Relaxed point defects in Cu2CdSiSe4 (I-42m)

Each is one defect in a periodic cell, named by the atoms that it adds and removes. Nearby atoms may have rearranged, and its site needn't be the most stable one. Unless it was free, the lattice is the bulk crystal's, which may come from another functional.

One Cu vacancy (Cd8Cu15Se32Si8), relaxed in r2SCAN:
63
Lattice="-11.4685 0 0 0 -11.4685 0 5.7342 5.7342 10.8932" pbc="T T T"
Si -8.597 -8.569 0.022
Si -2.871 -8.634 0.022
Cd -5.736 -5.72 0
Si -8.623 -2.865 0.001
Si -2.846 -2.869 0.001
Cd -5.733 -0.014 0
Cd -0.046 -11.382 0.068
Cd -11.423 -5.82 0.068
Se -7.313 -9.893 1.428
Se -4.156 -7.309 1.428
Se -1.582 -4.169 1.429
Se -7.338 -4.142 1.435
Se -9.887 -1.565 1.429
Se -4.13 -1.592 1.435
Se -1.565 -9.767 1.489
Se -9.903 -7.435 1.489
Cu -5.734 -8.601 2.729
Cu -8.643 -5.771 2.67
Cu -5.734 -2.867 2.723
Cu 0 -2.867 2.718
Cu -2.826 0.037 2.67
Cu -2.83 -5.775 2.776
Cu -8.639 0.041 2.776
Se -7.036 -7.02 4.018
Se -1.166 -7.036 3.958
Se -4.459 -4.471 4.012
Se 1.292 -4.446 4.018
Se -7.009 -1.263 4.012
Se -1.292 -1.289 4.018
Se -4.433 1.285 4.018
Se 1.166 1.302 3.958
Cd -2.781 -8.556 5.378
Si -5.736 -5.756 5.446
Si -0.033 -5.73 5.425
Cd -8.587 -2.866 5.447
Cd -2.881 -2.869 5.447
Si -5.732 0.021 5.446
Si 0.033 -0.004 5.425
Cd 2.781 2.821 5.378
Se -4.436 -7.039 6.857
Se 1.277 -6.998 6.864
Se -7.001 -4.462 6.885
Se -1.287 -4.444 6.882
Se -4.468 -1.272 6.885
Se 1.287 -1.29 6.882
Se -7.033 1.305 6.857
Se -1.277 1.264 6.864
Cu 0 2.867 8.141
Cu -2.876 -5.736 8.168
Cu 2.869 -5.743 8.172
Cu -5.734 -2.867 8.198
Cu 0 -2.867 8.17
Cu -2.869 0.008 8.172
Cu 2.876 0.002 8.168
Cu -5.734 2.867 8.17
Se 1.577 -4.155 9.458
Se -4.131 -4.144 9.476
Se -1.577 -1.58 9.458
Se 4.131 -1.591 9.476
Se -4.172 1.569 9.482
Se 1.595 1.601 9.455
Se -1.595 4.134 9.455
Se 4.172 4.165 9.482
